Relaxed structures: P6/mmm ThNi2(10-10) on F-43m BeTe(110)

3 cells of ThNi2(10-10) on 2 of BeTe(110), with [1-210] along [1-10]; the film is strained by +0.1% and −1.8% in the plane and +1.8% along its normal. The learned potential PET-MAD placed the film on the substrate, for up to three pairs of terminations. DFT then relaxed up to 6 Å on each side of the interface, with the rest of the substrate held and the rest of the film rigid, and the same atoms of each slab alone.

The interface (20 Be, 24 Ni, 20 Te and 12 Th atoms), relaxed in r2SCAN+rVV10:
76
Lattice="3.9915 0 0 0 11.2897 0 0 0 44.8" pbc="T T F"
Te 0.005 1.301 6.583
Te 0.005 6.946 6.583
Be 2.001 2.413 7.224
Be 2.001 8.058 7.224
Be 0.002 0.013 8.664
Te 1.998 4.237 8.747
Be 0.002 5.658 8.664
Te 1.998 9.882 8.747
Te 0.002 1.399 10.711
Be 1.998 2.812 10.738
Te 0.002 7.044 10.711
Be 1.998 8.457 10.738
Be 0 0 12.708
Te 1.996 4.234 12.708
Be 0 5.645 12.708
Te 1.996 9.879 12.708
Te 0 1.411 14.703
Be 1.996 2.822 14.703
Te 0 7.056 14.703
Be 1.996 8.467 14.703
Be 0 0 16.699
Te 1.996 4.234 16.699
Be 0 5.645 16.699
Te 1.996 9.879 16.699
Te 0 1.411 18.695
Be 1.996 2.822 18.695
Te 0 7.056 18.695
Be 1.996 8.467 18.695
Be 0 5.558 20.633
Te 1.996 9.961 20.636
Be 0 0.06 20.727
Te 1.996 4.171 20.712
Be 1.995 8.307 22.337
Te 3.99 6.988 22.552
Be 1.996 2.895 22.822
Te 0 1.433 22.89
Te 1.987 9.502 24.458
Te 1.995 4.621 24.91
Ni 3.985 11.15 25.017
Be 3.985 6.542 25.083
Ni 3.981 2.237 25.391
Be 1.988 0.956 25.561
Ni 3.983 8.664 25.634
Ni 1.987 7.068 26.198
Ni 1.987 2.858 26.717
Ni 1.992 10.335 26.751
Th 3.988 4.709 27.689
Th 3.985 0.915 27.878
Th 3.99 8.365 28.1
Ni 1.995 6.414 28.739
Ni 1.994 2.867 29.06
Ni 1.994 10.343 29.092
Ni 3.991 6.482 30.233
Ni 3.99 2.883 30.292
Ni 3.99 10.345 30.334
Th 1.997 0.917 31.458
Th 1.997 4.681 31.458
Th 1.997 8.444 31.458
Ni 0.004 2.798 32.636
Ni 0.004 6.561 32.636
Ni 0.004 10.324 32.636
Ni 2 2.795 33.855
Ni 2 6.558 33.855
Ni 2 10.321 33.855
Th 0.002 0.916 34.959
Th 0.002 4.679 34.959
Th 0.002 8.442 34.959
Ni 2.005 2.803 36.222
Ni 2.005 6.566 36.222
Ni 2.005 10.329 36.222
Ni 0.008 2.793 37.645
Ni 0.008 6.556 37.645
Ni 0.008 10.319 37.645
Th 2.005 0.921 38.288
Th 2.005 4.685 38.288
Th 2.005 8.448 38.288

The strained slab of P6/mmm ThNi2(10-10) alone (24 Ni and 12 Th atoms), relaxed in r2SCAN+rVV10:
36
Lattice="3.9915 0 0 0 11.2897 0 0 0 25.6" pbc="T T F"
Ni 3.986 2.046 6.53
Ni 3.987 8.482 6.574
Ni 3.987 10.873 6.706
Ni 1.992 9.782 7.29
Ni 1.991 2.772 7.472
Ni 1.992 7.302 7.45
Th 3.989 4.758 8.166
Th 3.991 0.986 8.825
Th 3.99 8.399 9.024
Ni 1.996 6.179 9.588
Ni 1.996 3.19 9.745
Ni 1.995 10.376 9.688
Ni 0 3.054 10.992
Ni 0 6.33 10.999
Ni 0 10.425 11.064
Th 1.998 0.992 12.209
Th 1.998 4.755 12.209
Th 1.998 8.518 12.209
Ni 0.004 2.872 13.387
Ni 0.004 6.635 13.387
Ni 0.004 10.398 13.387
Ni 2 2.869 14.606
Ni 2 6.632 14.606
Ni 2 10.396 14.606
Th 0.002 0.99 15.71
Th 0.002 4.753 15.71
Th 0.002 8.517 15.71
Ni 2.005 2.877 16.973
Ni 2.005 6.64 16.973
Ni 2.005 10.403 16.973
Ni 0.008 2.867 18.396
Ni 0.008 6.63 18.396
Ni 0.008 10.393 18.396
Th 2.005 0.996 19.039
Th 2.005 4.759 19.039
Th 2.005 8.522 19.039

The interface (20 Be, 24 Ni, 20 Te and 12 Th atoms), relaxed in r2SCAN+rVV10:
76
Lattice="3.9915 0 0 0 11.2897 0 0 0 46.08" pbc="T T F"
Te 0.005 1.301 6.818
Te 0.005 6.946 6.818
Be 2.001 2.413 7.459
Be 2.001 8.058 7.459
Be 0.002 0.013 8.899
Be 0.002 5.658 8.899
Te 1.998 4.237 8.982
Te 1.998 9.882 8.982
Te 0.002 1.399 10.947
Te 0.002 7.044 10.947
Be 1.998 2.812 10.973
Be 1.998 8.457 10.973
Be 0 0 12.943
Te 1.996 4.234 12.943
Be 0 5.645 12.943
Te 1.996 9.879 12.943
Te 0 1.411 14.939
Be 1.996 2.822 14.939
Te 0 7.056 14.939
Be 1.996 8.467 14.939
Be 0 0 16.935
Te 1.996 4.234 16.935
Be 0 5.645 16.935
Te 1.996 9.879 16.935
Te 0 1.411 18.93
Be 1.996 2.822 18.93
Te 0 7.056 18.93
Be 1.996 8.467 18.93
Be 3.99 5.508 20.832
Te 1.995 4.124 20.945
Te 1.994 10.027 20.861
Be 3.99 0.124 21.043
Be 1.994 8.379 22.536
Te 3.99 7.064 22.63
Be 1.995 2.857 23.081
Te 3.99 1.428 23.333
Te 1.995 4.67 24.817
Te 1.995 9.294 24.761
Be 3.99 6.544 24.995
Be 3.991 10.718 25.302
Ni 3.99 1.355 26.162
Ni 3.991 8.575 26.2
Ni 3.99 4.864 26.358
Th 1.995 6.907 27.49
Th 1.995 3.185 27.737
Th 1.995 10.714 27.69
Ni 0.001 1.327 28.517
Ni 0.001 8.82 28.616
Ni 0.001 5.042 28.731
Ni 1.996 1.294 29.986
Ni 1.996 5.124 30.026
Ni 1.997 8.861 29.971
Th 0.003 7.011 31.121
Th 0.003 10.753 31.137
Th 0.003 3.212 31.162
Ni 2.004 1.355 32.364
Ni 2.004 5.118 32.364
Ni 2.004 8.881 32.364
Ni 0.01 1.357 33.592
Ni 0.01 5.12 33.592
Ni 0.01 8.883 33.592
Th 1.989 3.237 34.717
Th 1.989 7.001 34.717
Th 1.989 10.764 34.717
Ni 3.987 1.353 35.934
Ni 3.987 5.116 35.934
Ni 3.987 8.879 35.934
Ni 1.99 1.351 37.109
Ni 1.99 5.115 37.109
Ni 1.99 8.878 37.109
Th 3.965 3.231 38.308
Th 3.965 6.994 38.308
Th 3.965 10.758 38.308
Ni 1.938 1.336 39.377
Ni 1.938 5.1 39.377
Ni 1.938 8.863 39.377

The strained slab of P6/mmm ThNi2(10-10) alone (24 Ni and 12 Th atoms), relaxed in r2SCAN+rVV10:
36
Lattice="3.9915 0 0 0 11.2897 0 0 0 25.92" pbc="T T F"
Ni 3.551 1.343 6.523
Ni 3.547 5.105 6.521
Ni 3.549 8.879 6.522
Th 1.786 3.233 7.594
Th 1.786 6.996 7.592
Th 1.786 10.759 7.595
Ni 3.932 1.356 8.767
Ni 3.933 5.12 8.764
Ni 3.932 8.879 8.765
Ni 1.934 1.357 9.991
Ni 1.934 5.121 9.99
Ni 1.934 8.882 9.991
Th 3.98 3.241 11.137
Th 3.98 7.003 11.137
Th 3.979 10.766 11.138
Ni 2.02 1.36 12.353
Ni 2.02 5.123 12.353
Ni 2.02 8.887 12.353
Ni 0.025 1.362 13.582
Ni 0.025 5.125 13.582
Ni 0.025 8.889 13.582
Th 2.004 3.243 14.706
Th 2.004 7.006 14.706
Th 2.004 10.769 14.706
Ni 0.011 1.358 15.924
Ni 0.011 5.121 15.924
Ni 0.011 8.884 15.924
Ni 2.006 1.357 17.099
Ni 2.006 5.12 17.099
Ni 2.006 8.883 17.099
Th 3.98 3.236 18.298
Th 3.98 7 18.298
Th 3.98 10.763 18.298
Ni 1.954 1.342 19.367
Ni 1.954 5.105 19.367
Ni 1.954 8.868 19.367

The interface (20 Be, 24 Ni, 20 Te and 12 Th atoms), relaxed in r2SCAN+rVV10:
76
Lattice="3.9915 0 0 0 11.2897 0 0 0 48" pbc="T T F"
Te 0.005 1.301 7.458
Te 0.005 6.946 7.458
Be 2.001 2.413 8.099
Be 2.001 8.058 8.099
Be 0.002 0.013 9.54
Be 0.002 5.658 9.54
Te 1.998 4.237 9.622
Te 1.998 9.882 9.622
Te 0.002 1.399 11.587
Be 1.998 2.812 11.613
Te 0.002 7.044 11.587
Be 1.998 8.457 11.613
Be 0 0 13.583
Te 1.996 4.234 13.583
Be 0 5.645 13.583
Te 1.996 9.879 13.583
Te 0 1.411 15.579
Be 1.996 2.822 15.579
Te 0 7.056 15.579
Be 1.996 8.467 15.579
Be 0 0 17.575
Te 1.996 4.234 17.575
Be 0 5.645 17.575
Te 1.996 9.879 17.575
Te 0 1.411 19.57
Be 1.996 2.822 19.57
Te 0 7.056 19.57
Be 1.996 8.467 19.57
Te 1.994 4.245 21.521
Te 1.994 9.9 21.519
Be 3.99 5.683 21.623
Be 3.99 11.283 21.578
Be 1.992 2.694 23.36
Be 1.993 8.422 23.411
Te 3.988 1.349 23.66
Te 3.988 7.078 23.658
Te 1.989 4.231 25.249
Te 1.991 9.878 25.417
Be 3.986 0.125 25.983
Be 3.985 4.508 26.506
Th 1.988 6.637 27.789
Th 1.988 2.778 28.152
Ni 3.984 0.856 28.385
Th 1.989 10.269 28.385
Ni 3.984 4.827 28.59
Ni 3.984 8.24 28.979
Ni 1.988 4.78 30.128
Ni 1.989 0.906 30.234
Ni 1.988 8.194 30.322
Th 3.982 6.429 31.413
Th 3.982 2.744 31.469
Th 3.982 10.253 31.603
Ni 1.984 0.857 32.608
Ni 1.984 4.562 32.569
Ni 1.984 8.354 32.656
Ni 3.979 0.825 33.888
Ni 3.979 4.588 33.888
Ni 3.979 8.351 33.888
Th 1.98 2.706 35.065
Th 1.98 6.469 35.065
Th 1.98 10.232 35.065
Ni 3.968 0.821 36.21
Ni 3.968 4.584 36.21
Ni 3.968 8.347 36.21
Ni 1.971 0.822 37.354
Ni 1.971 4.585 37.354
Ni 1.971 8.348 37.354
Th 3.968 2.702 38.672
Th 3.968 6.465 38.672
Th 3.968 10.228 38.672
Ni 1.97 0.817 39.67
Ni 1.97 4.58 39.67
Ni 1.97 8.344 39.67
Ni 3.964 0.818 40.702
Ni 3.964 4.581 40.702
Ni 3.964 8.345 40.702

The strained slab of P6/mmm ThNi2(10-10) alone (24 Ni and 12 Th atoms), relaxed in r2SCAN+rVV10:
36
Lattice="3.9915 0 0 0 11.2897 0 0 0 25.6" pbc="T T F"
Th 1.977 2.737 6.523
Th 1.977 6.5 6.523
Th 1.977 10.264 6.523
Ni 3.972 0.856 7.016
Ni 3.972 4.618 7.017
Ni 3.972 8.382 7.017
Ni 1.976 0.856 8.566
Ni 1.975 4.618 8.566
Ni 1.976 8.382 8.566
Th 3.976 2.738 9.793
Th 3.976 6.501 9.794
Th 3.976 10.264 9.794
Ni 1.985 0.856 10.968
Ni 1.985 4.62 10.968
Ni 1.985 8.383 10.968
Ni 3.981 0.857 12.219
Ni 3.981 4.62 12.219
Ni 3.981 8.383 12.219
Th 1.982 2.738 13.396
Th 1.982 6.501 13.396
Th 1.982 10.265 13.396
Ni 3.969 0.853 14.541
Ni 3.969 4.616 14.541
Ni 3.969 8.379 14.541
Ni 1.973 0.854 15.686
Ni 1.973 4.617 15.686
Ni 1.973 8.38 15.686
Th 3.97 2.734 17.003
Th 3.97 6.497 17.003
Th 3.97 10.26 17.003
Ni 1.971 0.849 18.001
Ni 1.971 4.612 18.001
Ni 1.971 8.376 18.001
Ni 3.966 0.85 19.033
Ni 3.966 4.613 19.033
Ni 3.966 8.377 19.033
